Relaxed structures: Ia-3 Mg3P2(110) on F-43m CdSe(110)

1 cell of Mg3P2(110) on 4 of CdSe(110), with [1-11] along [1-1-1]; the film is strained by +2.1% and +2.1% in the plane and −1.1% along its normal. The learned potential PET-MAD placed the film on the substrate, for up to three pairs of terminations. DFT then relaxed up to 6 Å on each side of the interface, with the rest of the substrate held and the rest of the film rigid, and the same atoms of each slab alone.

The interface (44 Cd, 60 Mg, 40 P and 44 Se atoms), relaxed in r2SCAN+rVV10:
188
Lattice="8.6421 6.1109 0 -8.6421 6.1109 0 0 0 56" pbc="T T F"
Se -2.155 1.693 6.573
Se 2.166 1.693 6.573
Se -2.155 7.804 6.573
Se 2.166 7.804 6.573
Cd 0.005 0.479 7.305
Cd -4.316 6.59 7.305
Cd 0.005 6.59 7.305
Cd 4.326 6.59 7.305
Cd -2.156 3.071 8.798
Cd 2.165 3.071 8.798
Cd -2.156 9.182 8.798
Cd 2.165 9.182 8.798
Se -4.318 4.598 8.968
Se 0.004 4.598 8.968
Se 4.325 4.598 8.968
Se 0.003 10.708 8.968
Se -2.156 1.574 11.035
Se 2.165 1.574 11.035
Se -2.156 7.685 11.035
Se 2.165 7.685 11.035
Cd 0.005 0.041 11.124
Cd -4.316 6.152 11.124
Cd 0.005 6.152 11.124
Cd 4.326 6.152 11.124
Cd -2.16 3.055 13.23
Cd 2.16 3.055 13.23
Se -4.321 4.583 13.23
Se 0 4.583 13.23
Se 4.321 4.583 13.23
Cd -2.16 9.166 13.23
Cd 2.16 9.166 13.23
Se 0 10.694 13.23
Cd 0 0 15.39
Se -2.161 1.528 15.39
Se 2.161 1.528 15.39
Cd -4.321 6.111 15.39
Cd 0 6.111 15.39
Cd 4.321 6.111 15.39
Se -2.16 7.639 15.39
Se 2.16 7.639 15.39
Cd -2.16 3.055 17.551
Cd 2.16 3.055 17.551
Se -4.321 4.583 17.551
Se 0 4.583 17.551
Se 4.321 4.583 17.551
Cd -2.16 9.166 17.551
Cd 2.16 9.166 17.551
Se 0 10.694 17.551
Cd 0 0 19.712
Se -2.16 1.528 19.712
Se 2.16 1.528 19.712
Cd -4.321 6.111 19.712
Cd 0 6.111 19.712
Cd 4.321 6.111 19.712
Se -2.16 7.639 19.712
Se 2.16 7.639 19.712
Cd -2.16 3.055 21.872
Cd 2.16 3.055 21.872
Se -4.321 4.583 21.872
Se 0 4.583 21.872
Se 4.321 4.583 21.872
Cd -2.16 9.166 21.872
Cd 2.16 9.166 21.872
Se 0 10.694 21.872
Se -2.148 1.528 24.043
Cd -8.627 6.104 24.038
Cd -4.323 6.098 24.044
Cd -0.018 6.099 24.033
Cd 4.316 6.156 23.983
Se -6.476 7.633 24.023
Se -2.166 7.63 24.006
Se 2.137 7.641 24.031
Se 4.307 4.569 26.087
Cd 2.142 3.026 26.204
Cd -2.176 3.067 26.19
Se -4.318 4.594 26.208
Se -0.006 4.565 26.169
Cd -2.155 9.167 26.152
Cd 2.17 9.201 26.154
Se -0.002 10.709 26.212
Cd 4.316 6.058 28.213
Se -2.185 7.628 28.271
Cd -0.09 6.011 28.399
Cd -8.578 6.076 28.423
Se -6.449 7.631 28.353
Se 2.13 7.686 28.39
Se -2.152 1.569 28.464
Cd -4.316 6.016 28.494
Mg -2.182 9.173 30.289
Mg 2.018 9.547 30.313
Mg 2.129 3.009 30.449
P 4.297 4.584 30.417
Mg -2.021 3.403 30.465
P -4.325 4.508 30.493
P 0.195 4.656 30.497
P -0.222 10.89 30.622
Mg 2.289 6.161 30.668
Mg 6.221 6.194 30.757
Mg -4.245 6.299 32.243
Mg -0.247 6.268 32.371
P 1.906 7.948 32.406
Mg 0.166 0.533 32.467
P -2.139 1.799 32.551
P -2.211 7.938 32.564
Mg 4.182 9.164 32.619
P 2.379 1.784 32.699
Mg 4.422 3.435 32.785
Mg -0.133 9.48 32.841
P -4.121 4.849 34.465
Mg 6.238 6.233 34.506
Mg 2.169 6.603 34.526
Mg -1.895 3.393 34.583
P -0.01 11.277 34.632
Mg 1.841 3.379 34.696
P -0.034 5.134 34.676
P 4.076 4.865 34.832
Mg -6.255 6.24 34.776
Mg -2.258 6.61 34.802
Mg -4.488 3.435 36.521
Mg 0.062 9.501 36.466
P -2.397 1.785 36.55
P 2.134 1.804 36.742
P 2.134 7.914 36.741
Mg -4.207 9.177 36.682
Mg -0.164 0.539 36.803
P -1.977 7.93 36.933
Mg 0.114 6.283 36.961
Mg 4.205 6.327 37.018
P 0.181 10.968 38.646
Mg -2.139 3.099 38.695
Mg 1.91 3.478 38.695
P -4.35 4.584 38.831
P 4.295 4.557 38.836
Mg -6.231 6.324 38.757
Mg -2.463 6.321 38.909
P -0.235 4.851 39.02
Mg 2.078 9.214 38.97
Mg -1.964 9.591 38.976
Mg -0.166 0.171 40.708
P 1.925 1.818 40.736
Mg 4.382 6.333 40.652
P -2.189 1.804 40.926
Mg 0.116 6.648 40.862
P -2.187 7.913 40.926
Mg 4.154 3.07 40.989
Mg -4.211 3.439 41.143
P 2.342 7.901 41.115
Mg -0.114 3.386 41.2
P 4.504 4.865 42.831
Mg -2.409 6.238 42.877
Mg -6.451 6.614 42.88
Mg -1.908 9.506 42.942
P -0.024 5.159 43.017
P -0.024 11.245 43.018
Mg 1.856 9.505 43.095
P -4.556 4.86 43.208
Mg 2.359 6.242 43.158
Mg 6.408 6.617 43.155
Mg 0.062 3.39 44.835
Mg 4.154 3.435 44.889
P -2.404 7.899 44.931
Mg -4.178 3.053 45.038
P 2.142 1.812 45.088
Mg -0.159 6.658 45.141
P 2.143 7.93 45.099
Mg 0.112 0.206 45.315
P -1.952 1.829 45.272
Mg -4.454 6.299 45.373
P 0.193 4.857 47.002
Mg -2.136 9.322 47.021
Mg 2.381 6.347 47.119
Mg 1.903 9.605 47.071
P 4.305 4.672 47.184
Mg 2.123 3.109 47.336
P -4.333 4.509 47.255
Mg -1.927 3.448 47.417
Mg 6.199 6.415 47.359
P -0.184 11.081 47.472
Mg -4.299 6.497 48.763
Mg -0.26 6.494 48.798
Mg 0.151 0.971 49.054
P 1.839 7.926 49.121
Mg 4.21 8.66 49.087
P -2.136 1.838 49.335
P -2.206 7.993 49.253
Mg -0.149 9.412 49.339
Mg 4.351 3.326 49.351
P 2.434 1.81 49.456

The strained slab of Ia-3 Mg3P2(110) alone (60 Mg and 40 P atoms), relaxed in r2SCAN+rVV10:
100
Lattice="8.6421 6.1109 0 -8.6421 6.1109 0 0 0 33.6" pbc="T T F"
P 0.238 4.899 7.179
P -4.294 4.54 7.338
P 4.257 4.489 7.433
Mg -2.225 9.284 7.426
Mg 1.995 10.04 7.542
Mg 2.356 6.166 7.574
P -0.339 10.949 7.564
Mg -1.938 3.83 7.673
Mg 1.958 3.26 7.795
Mg 6.104 6.098 7.883
Mg -4.256 6.258 9.128
Mg -0.167 6.263 9.249
P 1.919 8.003 9.257
Mg 0.129 0.5 9.42
P -2.099 1.857 9.454
P -2.211 7.862 9.495
Mg 4.218 9.211 9.461
P 2.358 1.717 9.698
Mg 4.426 3.385 9.775
Mg -0.197 9.502 9.758
P -4.125 4.838 11.417
Mg 2.178 6.643 11.428
Mg -1.91 3.407 11.546
Mg 6.238 6.255 11.454
P -0.02 5.14 11.598
P -0.03 11.26 11.598
Mg 1.832 3.377 11.668
Mg -2.258 6.58 11.741
P 4.074 4.873 11.779
Mg -6.265 6.195 11.75
Mg 0.059 9.491 13.408
P -2.4 1.775 13.492
Mg -4.49 3.424 13.463
Mg -4.21 9.167 13.624
Mg -0.167 0.529 13.744
P 2.131 1.794 13.684
P 2.131 7.903 13.683
Mg 0.111 6.273 13.903
P -1.98 7.92 13.874
Mg 4.203 6.317 13.96
Mg -2.141 3.089 15.637
Mg 1.907 3.467 15.636
P 0.179 10.957 15.588
Mg -6.234 6.314 15.698
P 4.292 4.547 15.778
P -4.353 4.574 15.773
Mg -2.465 6.31 15.851
Mg 2.075 9.203 15.912
Mg -1.966 9.581 15.918
P -0.238 4.841 15.962
Mg -0.169 0.16 17.649
Mg 4.379 6.322 17.594
P 1.922 1.807 17.678
Mg 0.113 6.637 17.804
P -2.192 1.794 17.868
Mg 4.151 3.06 17.931
P -2.189 7.902 17.868
Mg -4.214 3.428 18.085
Mg -0.117 3.375 18.142
P 2.339 7.89 18.057
P 4.502 4.854 19.773
Mg -2.412 6.227 19.819
Mg -6.454 6.604 19.821
Mg -1.911 9.495 19.884
P -0.026 5.149 19.959
Mg 1.853 9.494 20.037
P -0.027 11.234 19.96
P -4.558 4.849 20.15
Mg 2.357 6.232 20.1
Mg 6.405 6.607 20.097
Mg 0.059 3.38 21.777
Mg 4.152 3.424 21.831
P -2.406 7.889 21.873
P 2.139 1.802 22.03
Mg -4.181 3.042 21.98
P 2.14 7.92 22.041
Mg -0.162 6.648 22.082
P -1.955 1.818 22.214
Mg 0.109 0.196 22.257
Mg -4.457 6.289 22.315
P 0.19 4.847 23.944
Mg -2.139 9.312 23.963
Mg 1.901 9.594 24.013
P 4.302 4.662 24.126
Mg 2.378 6.337 24.061
P -4.335 4.499 24.197
Mg 2.12 3.098 24.278
Mg 6.197 6.404 24.301
Mg -1.93 3.438 24.359
P -0.187 11.07 24.414
Mg -4.301 6.486 25.705
Mg -0.263 6.484 25.74
Mg 0.148 0.96 25.996
Mg 4.208 8.65 26.029
P 1.836 7.916 26.063
P -2.208 7.982 26.195
P -2.139 1.827 26.277
Mg 4.348 3.315 26.293
Mg -0.152 9.402 26.281
P 2.432 1.799 26.398

The interface (44 Cd, 60 Mg, 40 P and 44 Se atoms), relaxed in r2SCAN+rVV10:
188
Lattice="8.6421 6.1109 0 -8.6421 6.1109 0 0 0 56" pbc="T T F"
Se -2.155 1.693 6.537
Se 2.166 1.693 6.537
Se -2.155 7.804 6.537
Se 2.166 7.804 6.537
Cd 0.005 0.479 7.269
Cd -4.316 6.59 7.269
Cd 0.005 6.59 7.269
Cd 4.326 6.59 7.269
Cd -2.156 3.071 8.761
Cd 2.165 3.071 8.761
Cd -2.156 9.182 8.761
Cd 2.165 9.182 8.761
Se -4.318 4.598 8.931
Se 0.004 4.598 8.931
Se 4.325 4.598 8.931
Se 0.003 10.708 8.931
Se -2.156 1.574 10.998
Se 2.165 1.574 10.998
Se -2.156 7.685 10.998
Se 2.165 7.685 10.998
Cd 0.005 0.041 11.087
Cd -4.316 6.152 11.087
Cd 0.005 6.152 11.087
Cd 4.326 6.152 11.087
Cd -2.16 3.055 13.193
Cd 2.16 3.055 13.193
Se -4.321 4.583 13.193
Se 0 4.583 13.193
Se 4.321 4.583 13.193
Cd -2.16 9.166 13.193
Cd 2.16 9.166 13.193
Se 0 10.694 13.193
Cd 0 0 15.354
Se -2.161 1.528 15.354
Se 2.161 1.528 15.354
Cd -4.321 6.111 15.354
Cd 0 6.111 15.354
Cd 4.321 6.111 15.354
Se -2.16 7.639 15.354
Se 2.16 7.639 15.354
Cd -2.16 3.055 17.514
Cd 2.16 3.055 17.514
Se -4.321 4.583 17.514
Se 0 4.583 17.514
Se 4.321 4.583 17.514
Cd -2.16 9.166 17.514
Cd 2.16 9.166 17.514
Se 0 10.694 17.514
Cd 0 0 19.675
Se -2.16 1.528 19.675
Se 2.16 1.528 19.675
Cd -4.321 6.111 19.675
Cd 0 6.111 19.675
Cd 4.321 6.111 19.675
Se -2.16 7.639 19.675
Se 2.16 7.639 19.675
Cd -2.16 3.055 21.835
Cd 2.16 3.055 21.835
Se -4.321 4.583 21.835
Se 0 4.583 21.835
Se 4.321 4.583 21.835
Cd -2.16 9.166 21.835
Cd 2.16 9.166 21.835
Se 0 10.694 21.835
Cd 0.01 0.034 23.952
Se -2.161 1.537 24.005
Se 2.174 1.54 23.991
Cd -4.321 6.109 23.99
Cd 0.02 6.093 24.01
Cd 4.303 6.141 23.966
Se -2.15 7.607 23.957
Se 2.15 7.662 24.023
Cd -2.162 3.096 26.134
Cd 2.17 3.078 26.135
Se -4.335 4.579 26.132
Se 4.352 4.576 26.09
Cd -2.133 9.141 26.1
Se 0.008 10.689 26.062
Se 0.01 4.593 26.188
Cd 2.161 9.148 26.233
Cd 4.285 6.143 28.19
Cd 8.54 6.081 28.197
Se -6.473 7.598 28.292
Se -2.143 7.662 28.257
Se -2.186 1.701 28.438
Cd -4.217 6.014 28.351
Cd 0.02 6.112 28.388
Se 2.166 7.72 28.462
Mg 2.269 3.225 30.207
Mg -2.186 9.306 30.224
Mg -2.094 3.6 30.374
P 4.337 4.793 30.444
P -0.251 10.977 30.415
P -4.322 4.797 30.546
P 0.217 4.77 30.599
Mg -6.611 5.941 30.66
Mg 2.322 6.405 30.745
Mg 6.41 6.348 30.837
P 2.377 1.763 32.353
Mg 4.057 9.214 32.398
Mg 0.061 9.577 32.446
P -2.186 2.081 32.533
Mg -3.994 6.389 32.474
Mg -0.296 6.372 32.606
P -2.142 8.144 32.556
Mg 0.21 3.1 32.678
Mg 4.3 3.481 32.693
P 1.935 7.828 32.769
Mg -6.617 6.433 34.423
Mg 6.587 6.397 34.358
P -4.555 4.778 34.459
P -0.013 4.787 34.629
Mg 2.294 6.038 34.594
Mg -2.323 3.545 34.71
P 0.008 10.916 34.654
P 4.546 4.82 34.824
Mg -2.006 9.288 34.875
Mg 2.066 9.325 34.938
P -1.955 1.734 36.55
Mg -4.269 6.096 36.598
Mg -0.226 6.472 36.596
Mg 0.275 3.204 36.661
P -6.483 7.576 36.737
P 2.159 7.551 36.736
Mg 4.039 3.206 36.814
Mg 8.591 6.093 36.874
Mg 4.542 6.468 36.876
P -2.373 7.85 36.926
Mg -2.305 3.164 38.608
P -0.214 4.814 38.638
Mg 2.245 9.32 38.554
P -4.326 4.796 38.829
P 4.316 4.795 38.83
Mg -2.024 9.644 38.769
Mg 2.018 6.06 38.89
Mg -6.346 6.427 39.048
P 0.206 10.891 39.02
Mg -2.254 6.383 39.106
P 2.364 7.854 40.733
Mg 4.093 3.121 40.782
Mg 0.044 3.5 40.783
Mg 4.594 6.386 40.844
P -2.168 2.015 40.919
P -2.165 8.153 40.923
Mg -0.28 0.279 40.997
P 1.948 1.748 41.108
Mg -4.381 3.496 41.058
Mg 0.219 9.23 41.063
Mg -2.078 6.377 42.739
P 4.108 4.782 42.824
Mg 2.016 6.429 42.795
Mg -6.344 6.062 42.949
P -0.006 4.795 43.013
P -0.004 10.908 43.013
Mg -2.305 9.64 43.077
Mg -2.029 3.16 43.23
P -4.117 4.809 43.203
Mg 2.069 3.213 43.288
Mg -0.24 0.404 44.935
Mg 4.39 6.131 44.947
P -1.947 7.823 44.914
Mg 0.3 9.325 45.018
P -6.479 7.553 45.091
P 2.15 7.563 45.09
Mg 4.043 9.29 45.141
Mg -4.111 6.436 45.23
P -2.384 1.753 45.27
Mg -0.053 6.058 45.264
Mg 2.327 3.205 46.925
Mg -2.288 9.328 46.904
P -0.222 10.994 46.982
Mg -2.085 3.482 47.231
P -4.417 4.724 47.229
P 4.345 4.842 47.188
Mg -6.632 6.088 47.272
P 0.211 4.693 47.433
Mg 2.296 6.427 47.435
Mg 6.39 6.436 47.555
Mg -3.954 6.599 48.784
Mg 0.182 9.442 48.877
Mg 4.078 8.847 49.007
P 2.479 1.754 49.118
Mg 0.136 2.625 49.141
Mg -0.212 6.525 49.127
P -2.115 8.214 49.238
P -2.21 2.024 49.346
Mg 4.365 3.408 49.253
P 1.897 7.808 49.489

The strained slab of Ia-3 Mg3P2(110) alone (60 Mg and 40 P atoms), relaxed in r2SCAN+rVV10:
100
Lattice="8.6421 6.1109 0 -8.6421 6.1109 0 0 0 33.6" pbc="T T F"
P -0.287 10.895 7.166
Mg 2.286 3.322 7.306
P -4.364 4.771 7.31
Mg -2.222 9.387 7.3
P 4.344 4.749 7.387
P 0.288 4.802 7.522
Mg -2.078 4.015 7.554
Mg -6.654 5.655 7.587
Mg 2.374 6.249 7.823
Mg 6.454 6.211 7.875
P -6.311 7.753 9.166
Mg 4.054 9.27 9.235
Mg -4.05 6.304 9.291
Mg 0.017 9.617 9.309
P -2.17 2.092 9.387
Mg -0.254 6.366 9.533
P -2.169 8.057 9.474
Mg 0.237 3.124 9.569
Mg 4.276 3.417 9.625
P 1.936 7.855 9.657
Mg -6.619 6.406 11.324
Mg 6.59 6.412 11.271
P -4.553 4.776 11.378
Mg 2.296 6.047 11.503
Mg -2.326 3.546 11.608
P -0.006 4.781 11.557
P -0.005 10.904 11.565
P 4.544 4.814 11.727
Mg -2.011 9.277 11.776
Mg 2.078 9.328 11.835
P -1.961 1.735 13.452
Mg -4.274 6.096 13.501
Mg -0.232 6.473 13.498
Mg 0.269 3.205 13.564
P -6.489 7.577 13.639
P 2.154 7.551 13.638
Mg 4.033 3.206 13.717
Mg 8.585 6.093 13.777
Mg 4.536 6.468 13.779
P -2.378 7.851 13.829
Mg -2.311 3.165 15.511
P -0.22 4.815 15.54
Mg 2.239 9.32 15.456
P -4.331 4.797 15.731
P 4.311 4.795 15.732
Mg -2.03 9.645 15.672
Mg 2.013 6.06 15.793
P 0.2 10.891 15.923
Mg -6.351 6.427 15.951
Mg -2.26 6.384 16.008
P 2.358 7.854 17.636
Mg 4.087 3.122 17.685
Mg 0.038 3.501 17.686
Mg 4.588 6.387 17.747
P -2.173 2.016 17.821
P -2.17 8.153 17.826
Mg -0.286 0.279 17.899
P 1.942 1.748 18.01
Mg -4.387 3.497 17.96
Mg 0.213 9.23 17.966
Mg -2.084 6.378 19.642
P 4.102 4.782 19.726
Mg 2.011 6.429 19.698
P -0.012 4.795 19.916
Mg -6.349 6.063 19.852
P -0.009 10.909 19.916
Mg -2.311 9.64 19.979
Mg -2.034 3.161 20.133
P -4.123 4.81 20.105
Mg 2.063 3.214 20.19
Mg -0.246 0.404 21.837
Mg 4.384 6.132 21.849
P -1.953 7.824 21.817
Mg 0.294 9.325 21.921
P -6.485 7.554 21.994
P 2.145 7.563 21.993
Mg 4.038 9.291 22.043
Mg -4.116 6.436 22.133
P -2.389 1.753 22.172
Mg -0.059 6.058 22.166
Mg 2.321 3.206 23.827
Mg -2.294 9.329 23.806
P -0.228 10.995 23.885
Mg -2.091 3.483 24.134
P -4.423 4.724 24.131
P 4.339 4.842 24.09
Mg -6.638 6.089 24.174
P 0.205 4.693 24.335
Mg 2.291 6.428 24.337
Mg 6.384 6.437 24.458
Mg -3.96 6.6 25.687
Mg 0.177 9.443 25.779
Mg 4.072 8.847 25.909
P 2.474 1.755 26.02
Mg 0.13 2.626 26.044
Mg -0.217 6.526 26.03
P -2.12 8.214 26.141
P -2.216 2.025 26.248
Mg 4.359 3.408 26.155
P 1.891 7.809 26.391
